Relaxed structures: Fd-3m Si(100) on P21/c Bi2O3(10-1)

4 cells of Si(100) on 1 of Bi2O3(10-1), with [01-1] along [101]; the film is strained by +4.9% and −2.4% in the plane and −1.0% along its normal. The learned potential PET-MAD placed the film on the substrate, for up to three pairs of terminations. DFT then relaxed up to 6 Å on each side of the interface, with the rest of the substrate held and the rest of the film rigid, and the same atoms of each slab alone.

The strained slab of Fd-3m Si(100) alone (H8Si68), relaxed in r2SCAN+rVV10:
76
Lattice="7.495 0 0 0 8.0576 0 0 0 36" pbc="T T F"
Si 2.563 0.973 6.508
Si 6.309 6.445 6.482
Si 6.31 0.65 7.247
Si 2.563 6.771 7.246
Si 0.792 1.599 7.972
Si 4.333 1.599 7.972
Si 0.579 5.837 7.972
Si 4.546 5.836 7.972
Si 0.689 3.717 9.189
Si 4.438 3.716 9.189
Si 0.69 7.746 9.445
Si 4.435 7.746 9.445
Si 2.563 3.725 10.64
Si 6.311 3.704 10.64
Si 6.31 7.732 10.813
Si 2.563 7.758 10.818
Si 2.564 1.701 12.033
Si 6.312 1.701 12.033
Si 2.564 5.729 12.033
Si 6.312 5.729 12.033
Si 0.69 1.701 13.426
Si 4.438 1.701 13.426
Si 0.69 5.73 13.426
Si 4.438 5.73 13.426
Si 0.69 3.715 14.72
Si 4.438 3.715 14.72
Si 0.69 7.744 14.72
Si 4.438 7.744 14.72
Si 2.564 3.716 16.114
Si 6.311 3.716 16.114
Si 2.564 7.744 16.114
Si 6.311 7.744 16.114
Si 2.564 1.701 17.408
Si 6.312 1.701 17.408
Si 2.564 5.729 17.408
Si 6.312 5.729 17.408
Si 0.69 1.701 18.802
Si 4.438 1.701 18.802
Si 0.69 5.73 18.802
Si 4.438 5.73 18.802
Si 0.69 3.715 20.096
Si 4.438 3.715 20.096
Si 0.69 7.744 20.096
Si 4.438 7.744 20.096
Si 2.564 3.716 21.49
Si 6.311 3.716 21.49
Si 2.564 7.744 21.49
Si 6.311 7.744 21.49
Si 2.564 1.701 22.784
Si 6.312 1.701 22.784
Si 2.564 5.729 22.784
Si 6.312 5.729 22.784
Si 0.689 1.705 24.173
Si 4.437 1.705 24.173
Si 0.689 5.733 24.173
Si 4.437 5.733 24.173
Si 0.717 3.721 25.466
Si 4.465 3.721 25.466
Si 0.717 7.75 25.466
Si 4.465 7.75 25.466
Si 2.594 3.724 26.859
Si 6.342 3.724 26.859
Si 2.594 7.753 26.859
Si 6.342 7.753 26.859
Si 2.281 1.709 28.084
Si 6.029 1.709 28.084
Si 2.281 5.737 28.084
Si 6.029 5.737 28.084
H 0.799 1.71 28.239
H 4.546 1.71 28.239
H 0.799 5.739 28.239
H 4.546 5.739 28.239
H 2.75 1.705 29.492
H 6.498 1.705 29.492
H 2.75 5.734 29.492
H 6.498 5.734 29.492
